Relaxed surfaces of IrIBr2 (C2/m)

Miller indices refer to the conventional cell with roughly a = 6.5 Å, b = 11.7 Å, c = 7.3 Å, beta = 104.3°. A slab's termination, or an adsorbate's site, needn't be the most stable one. Unless it was free, the lattice is the bulk crystal's, which may come from another functional.

A (001) slab (12 Br, 6 I and 6 Ir atoms), relaxed in r2SCAN+rVV10:
24
Lattice="6.408 0 0 3.204 5.7503 0 0 0 29.5928" pbc="T T F"
I 3.578 0 7.159
Br 6.636 2.048 7.244
Br 3.432 3.702 7.244
Ir 4.573 1.94 8.644
Ir 7.777 3.81 8.644
Br 2.509 2.048 10.044
Br 5.713 3.702 10.044
I 5.567 0 10.128
I 1.743 0 13.312
Br 4.8 2.048 13.396
Br 8.004 3.702 13.396
Ir 2.737 1.94 14.796
Ir 5.941 3.81 14.796
Br 7.081 2.048 16.196
Br 3.877 3.702 16.196
I 3.731 0 16.28
I 6.315 0 19.465
Br 2.965 2.048 19.549
Br 6.169 3.702 19.549
Ir 7.309 1.94 20.948
Ir 4.105 3.81 20.948
Br 5.246 2.048 22.349
Br 8.45 3.702 22.349
I 1.896 0 22.434

A (001) slab (16 Br, 8 I and 8 Ir atoms), relaxed in r2SCAN+rVV10 with the first 10 atoms held:
32
Lattice="6.408 0 0 3.204 5.7503 0 0 0 35.7451" pbc="T T F"
Ir 2.737 1.94 14.796
Ir 5.941 3.81 14.796
Br 7.081 2.048 16.196
Br 3.877 3.702 16.196
I 3.731 0 16.28
I 6.315 0 19.465
Br 2.965 2.048 19.549
Br 6.169 3.702 19.549
Ir 7.309 1.94 20.949
Ir 4.105 3.81 20.949
I 3.578 0 7.159
Br 6.636 2.048 7.244
Br 3.432 3.702 7.244
Ir 4.573 1.94 8.644
Ir 7.777 3.81 8.644
Br 2.509 2.048 10.044
Br 5.713 3.702 10.044
I 5.567 0 10.128
I 1.743 0 13.312
Br 4.8 2.048 13.396
Br 8.004 3.702 13.396
Br 5.246 2.048 22.349
Br 8.45 3.702 22.349
I 1.896 0 22.433
I 4.479 0 25.617
Br 7.537 2.048 25.701
Br 4.333 3.702 25.701
Ir 5.474 1.94 27.101
Ir 2.27 3.81 27.101
Br 3.41 2.048 28.501
Br 6.614 3.702 28.501
I 0.06 0 28.586
